Relaxed structures from a DFT study of Ru(cyclo[C(CH2CH2)CHCHCHCH]) adsorbed on Ru(10-11)

They can include metastable forms and reference structures, such as a clean host or a free molecule. Learned potentials proposed many of the starting structures, and made any amorphous part.

A slab (C7H8Ru57), relaxed in rev-vdW-DF2 with the first 28 atoms held:
72
Lattice="9.7555 0 0 -4.8777 9.4871 0 0 0 22.5" pbc="T T F"
Ru 3.493 0 6
Ru 8.371 1.355 6
Ru 3.493 2.711 6
Ru -1.385 4.066 6
Ru 3.493 5.421 6
Ru -1.385 6.777 6
Ru 3.493 8.132 6
Ru 0.866 0 6.343
Ru 5.743 1.355 6.343
Ru 0.866 2.711 6.343
Ru 5.744 4.066 6.343
Ru 0.866 5.421 6.343
Ru 5.744 6.777 6.343
Ru 0.866 8.132 6.343
Ru 7.241 0 8.058
Ru 2.363 1.355 8.058
Ru 7.241 2.711 8.058
Ru 2.363 4.066 8.058
Ru -2.515 5.421 8.058
Ru 2.363 6.777 8.058
Ru -2.515 8.132 8.058
Ru 4.614 0 8.401
Ru -0.264 1.355 8.401
Ru 4.614 2.711 8.401
Ru -0.264 4.066 8.401
Ru 4.614 5.421 8.401
Ru -0.264 6.777 8.401
Ru 4.614 8.132 8.401
Ru 1.223 0.015 10.145
Ru 1.227 2.71 10.144
Ru 6.115 4.084 10.137
Ru 1.237 8.132 10.123
Ru 6.112 1.359 10.168
Ru 1.218 5.426 10.151
Ru 6.095 6.787 10.152
Ru 8.352 0.007 10.492
Ru 3.481 1.352 10.495
Ru 8.347 2.726 10.491
Ru 3.485 4.065 10.48
Ru -1.405 5.436 10.477
Ru 3.471 6.783 10.484
Ru -1.399 8.143 10.488
Ru 0.167 1.354 12.133
Ru 0.136 4.084 12.132
Ru 5.018 5.428 12.139
Ru 0.13 6.781 12.141
Ru 5.007 8.131 12.146
Ru 5.026 0.018 12.19
Ru 4.971 2.695 12.153
Ru 2.344 5.439 12.422
Ru -2.542 6.769 12.426
Ru 2.332 8.136 12.418
Ru 7.278 1.372 12.473
Ru 2.348 2.796 12.476
Ru 7.221 4.059 12.494
Ru -2.517 9.414 12.498
Ru 3.729 1.347 13.988
C 7.328 2.875 14.33
H 7.574 1.758 14.419
H -1.458 3.323 14.623
H 5.853 4.224 15.19
C 6.259 3.218 15.386
H 6.049 0.221 15.536
C 5.114 2.27 15.576
C 5.167 0.841 15.684
C 3.756 2.658 15.83
H 3.387 3.682 15.818
C 3.86 0.356 16.006
C 2.983 1.484 16.098
H -1.293 8.801 16.143
H 1.92 1.452 16.319
H 6.777 3.29 16.365

A slab (C7H8Ru57), relaxed in rev-vdW-DF2 with the first 28 atoms held:
72
Lattice="9.7555 0 0 -4.8777 9.4871 0 0 0 22.5" pbc="T T F"
Ru 3.493 0 6
Ru 8.371 1.355 6
Ru 3.493 2.711 6
Ru -1.385 4.066 6
Ru 3.493 5.421 6
Ru -1.385 6.777 6
Ru 3.493 8.132 6
Ru 0.866 0 6.343
Ru 5.743 1.355 6.343
Ru 0.866 2.711 6.343
Ru 5.744 4.066 6.343
Ru 0.866 5.421 6.343
Ru 5.744 6.777 6.343
Ru 0.866 8.132 6.343
Ru 7.241 0 8.058
Ru 2.363 1.355 8.058
Ru 7.241 2.711 8.058
Ru 2.363 4.066 8.058
Ru -2.515 5.421 8.058
Ru 2.363 6.777 8.058
Ru -2.515 8.132 8.058
Ru 4.614 0 8.401
Ru -0.264 1.355 8.401
Ru 4.614 2.711 8.401
Ru -0.264 4.066 8.401
Ru 4.614 5.421 8.401
Ru -0.264 6.777 8.401
Ru 4.614 8.132 8.401
Ru 6.088 1.368 10.148
Ru 1.238 2.708 10.111
Ru 6.096 4.078 10.148
Ru 1.231 8.147 10.115
Ru 1.21 0.012 10.153
Ru 1.23 5.431 10.157
Ru 6.115 6.772 10.162
Ru 8.358 0.01 10.486
Ru 3.469 1.347 10.498
Ru -1.405 2.732 10.494
Ru 3.466 4.067 10.482
Ru -1.392 5.404 10.491
Ru 3.492 6.797 10.489
Ru -1.409 8.125 10.491
Ru 5.015 0.003 12.136
Ru 0.108 1.395 12.129
Ru 4.999 2.709 12.146
Ru 5.004 5.396 12.134
Ru 0.134 4.074 12.219
Ru 0.118 6.793 12.179
Ru 4.981 8.142 12.178
Ru 2.374 0.044 12.444
Ru 7.203 1.359 12.42
Ru 2.324 2.732 12.411
Ru 2.366 5.436 12.441
Ru 2.311 8.143 12.411
Ru 7.221 4.02 12.489
Ru -2.529 6.856 12.501
Ru -1.027 5.38 13.997
H 5.17 8.368 14.046
C -3.466 8.004 14.077
H -2.933 8.992 14.338
H 5.45 6.433 15.289
C -3.476 7.153 15.383
H -0.575 7.921 15.501
C -2.218 6.388 15.66
C -0.874 6.891 15.684
C -2.153 4.981 15.922
H 6.747 4.31 15.957
C 0.01 5.799 15.956
H 1.093 5.858 16.025
C -0.783 4.614 16.097
H -3.711 7.81 16.243
H -0.409 3.613 16.294

A slab (C7H8Ru57), relaxed in rev-vdW-DF2 with the first 28 atoms held:
72
Lattice="9.7555 0 0 -4.8777 9.4871 0 0 0 22.5" pbc="T T F"
Ru 3.493 0 6
Ru 8.371 1.355 6
Ru 3.493 2.711 6
Ru -1.385 4.066 6
Ru 3.493 5.421 6
Ru -1.385 6.777 6
Ru 3.493 8.132 6
Ru 0.866 0 6.343
Ru 5.743 1.355 6.343
Ru 0.866 2.711 6.343
Ru 5.744 4.066 6.343
Ru 0.866 5.421 6.343
Ru 5.744 6.777 6.343
Ru 0.866 8.132 6.343
Ru 7.241 0 8.058
Ru 2.363 1.355 8.058
Ru 7.241 2.711 8.058
Ru 2.363 4.066 8.058
Ru -2.515 5.421 8.058
Ru 2.363 6.777 8.058
Ru -2.515 8.132 8.058
Ru 4.614 0 8.401
Ru -0.264 1.355 8.401
Ru 4.614 2.711 8.401
Ru -0.264 4.066 8.401
Ru 4.614 5.421 8.401
Ru -0.264 6.777 8.401
Ru 4.614 8.132 8.401
Ru 6.117 1.352 10.131
Ru 1.228 2.723 10.143
Ru 1.229 5.418 10.149
Ru 6.112 6.789 10.12
Ru 1.21 0.01 10.152
Ru 6.111 4.074 10.159
Ru 1.214 8.134 10.153
Ru 8.339 0.005 10.502
Ru 3.482 1.36 10.476
Ru 8.345 2.72 10.491
Ru 3.487 4.076 10.496
Ru -1.397 5.432 10.474
Ru 3.474 6.778 10.494
Ru -1.405 8.144 10.48
Ru 5.009 0.004 12.141
Ru 0.138 1.345 12.132
Ru 0.167 4.077 12.133
Ru 0.118 6.781 12.143
Ru 5.008 8.135 12.145
Ru 4.978 2.73 12.155
Ru 5.045 5.404 12.193
Ru -2.545 6.784 12.414
Ru 2.331 8.135 12.425
Ru -2.534 9.479 12.421
Ru 7.222 1.367 12.461
Ru 2.35 2.634 12.474
Ru 7.283 4.077 12.505
Ru 2.364 5.499 12.502
Ru 3.751 4.068 13.982
C 7.507 2.962 14.338
H 7.14 1.881 14.438
H -1.169 2.915 14.555
H 7.205 4.811 15.408
H 4.713 1.648 15.496
C 6.84 3.773 15.473
C 5.348 3.805 15.608
C 4.449 2.689 15.667
C 4.574 4.983 15.884
H 4.965 5.998 15.901
C 3.139 3.176 15.97
H 2.243 2.57 16.068
C 3.216 4.599 16.107
H 2.388 5.267 16.33
H 7.237 3.376 16.431

A slab (C7H8Ru57), relaxed in rev-vdW-DF2 with the first 28 atoms held:
72
Lattice="9.7555 0 0 -4.8777 9.4871 0 0 0 22.5" pbc="T T F"
Ru 3.493 0 6
Ru 8.371 1.355 6
Ru 3.493 2.711 6
Ru -1.385 4.066 6
Ru 3.493 5.421 6
Ru -1.385 6.777 6
Ru 3.493 8.132 6
Ru 0.866 0 6.343
Ru 5.743 1.355 6.343
Ru 0.866 2.711 6.343
Ru 5.744 4.066 6.343
Ru 0.866 5.421 6.343
Ru 5.744 6.777 6.343
Ru 0.866 8.132 6.343
Ru 7.241 0 8.058
Ru 2.363 1.355 8.058
Ru 7.241 2.711 8.058
Ru 2.363 4.066 8.058
Ru -2.515 5.421 8.058
Ru 2.363 6.777 8.058
Ru -2.515 8.132 8.058
Ru 4.614 0 8.401
Ru -0.264 1.355 8.401
Ru 4.614 2.711 8.401
Ru -0.264 4.066 8.401
Ru 4.614 5.421 8.401
Ru -0.264 6.777 8.401
Ru 4.614 8.132 8.401
Ru 6.111 1.365 10.118
Ru 6.091 4.077 10.147
Ru 1.235 5.425 10.115
Ru 6.112 6.785 10.138
Ru 1.226 0.002 10.152
Ru 1.212 2.718 10.151
Ru 1.232 8.137 10.179
Ru 3.484 1.35 10.488
Ru 8.351 2.728 10.479
Ru 3.472 4.064 10.479
Ru -1.39 5.434 10.484
Ru 3.5 6.799 10.495
Ru -1.399 8.138 10.5
Ru 3.495 9.481 10.493
Ru 0.113 1.385 12.138
Ru 5.002 2.718 12.144
Ru 0.124 4.078 12.148
Ru 4.988 5.403 12.139
Ru 0.141 6.796 12.219
Ru 5.012 8.145 12.207
Ru 0.136 9.483 12.212
Ru 7.191 1.367 12.406
Ru 2.331 2.741 12.417
Ru 7.212 4.053 12.418
Ru 2.322 5.428 12.41
Ru 2.371 0.119 12.458
Ru -2.515 6.668 12.451
Ru 2.386 8.141 12.45
Ru -1.24 8.117 13.983
C 4.714 8.388 14.331
H 3.62 8.203 14.493
H 4.851 9.456 14.584
H 5.428 6.441 15.019
C 5.485 7.501 15.324
H 2.086 0.617 15.616
C -2.829 7.851 15.574
C -2.259 9.162 15.722
H -1.87 5.826 15.775
C -1.767 6.908 15.81
C -0.87 9.025 16.035
C -0.564 7.63 16.092
H 4.711 0.355 16.176
H 0.411 7.195 16.295
H 4.968 7.562 16.306

A slab (C7H8Ru57), relaxed in rev-vdW-DF2 with the first 28 atoms held:
72
Lattice="9.7555 0 0 -4.8777 9.4871 0 0 0 22.5" pbc="T T F"
Ru 3.493 0 6
Ru 8.371 1.355 6
Ru 3.493 2.711 6
Ru -1.385 4.066 6
Ru 3.493 5.421 6
Ru -1.385 6.777 6
Ru 3.493 8.132 6
Ru 0.866 0 6.343
Ru 5.743 1.355 6.343
Ru 0.866 2.711 6.343
Ru 5.744 4.066 6.343
Ru 0.866 5.421 6.343
Ru 5.744 6.777 6.343
Ru 0.866 8.132 6.343
Ru 7.241 0 8.058
Ru 2.363 1.355 8.058
Ru 7.241 2.711 8.058
Ru 2.363 4.066 8.058
Ru -2.515 5.421 8.058
Ru 2.363 6.777 8.058
Ru -2.515 8.132 8.058
Ru 4.614 0 8.401
Ru -0.264 1.355 8.401
Ru 4.614 2.711 8.401
Ru -0.264 4.066 8.401
Ru 4.614 5.421 8.401
Ru -0.264 6.777 8.401
Ru 4.614 8.132 8.401
Ru 1.224 0.015 10.148
Ru 6.109 1.366 10.148
Ru 1.234 2.722 10.149
Ru 1.217 5.421 10.131
Ru 6.108 6.788 10.13
Ru 1.215 8.132 10.141
Ru 6.097 4.068 10.169
Ru 3.506 1.385 10.507
Ru 8.355 2.71 10.483
Ru 3.485 4.065 10.508
Ru -1.4 5.419 10.487
Ru 3.478 6.774 10.48
Ru -1.405 8.143 10.477
Ru 3.479 9.474 10.479
Ru 0.126 1.352 12.139
Ru 0.151 4.062 12.139
Ru 0.107 6.788 12.141
Ru 5.012 8.133 12.141
Ru 0.111 9.457 12.127
Ru 5.02 5.421 12.196
Ru 5.053 2.695 12.31
Ru 2.329 0.002 12.424
Ru 7.265 1.336 12.444
Ru 7.284 4.119 12.431
Ru -2.548 6.793 12.419
Ru 2.333 8.131 12.406
Ru 2.348 2.627 12.481
Ru 2.32 5.529 12.459
Ru 3.573 4.199 14.005
C 6.034 1.981 14.213
H 6.962 1.264 14.288
H 5.253 1.305 14.6
H 7.017 3.853 14.841
C 6.321 3.083 15.246
H 5.524 5.934 15.461
C 5.044 3.75 15.654
C 4.79 5.16 15.67
C 3.403 5.366 15.94
H 3.653 2.01 16.023
C 3.807 3.084 15.955
H 2.898 6.327 15.996
H 6.838 2.653 16.127
C 2.795 4.081 16.115
H 1.745 3.895 16.325
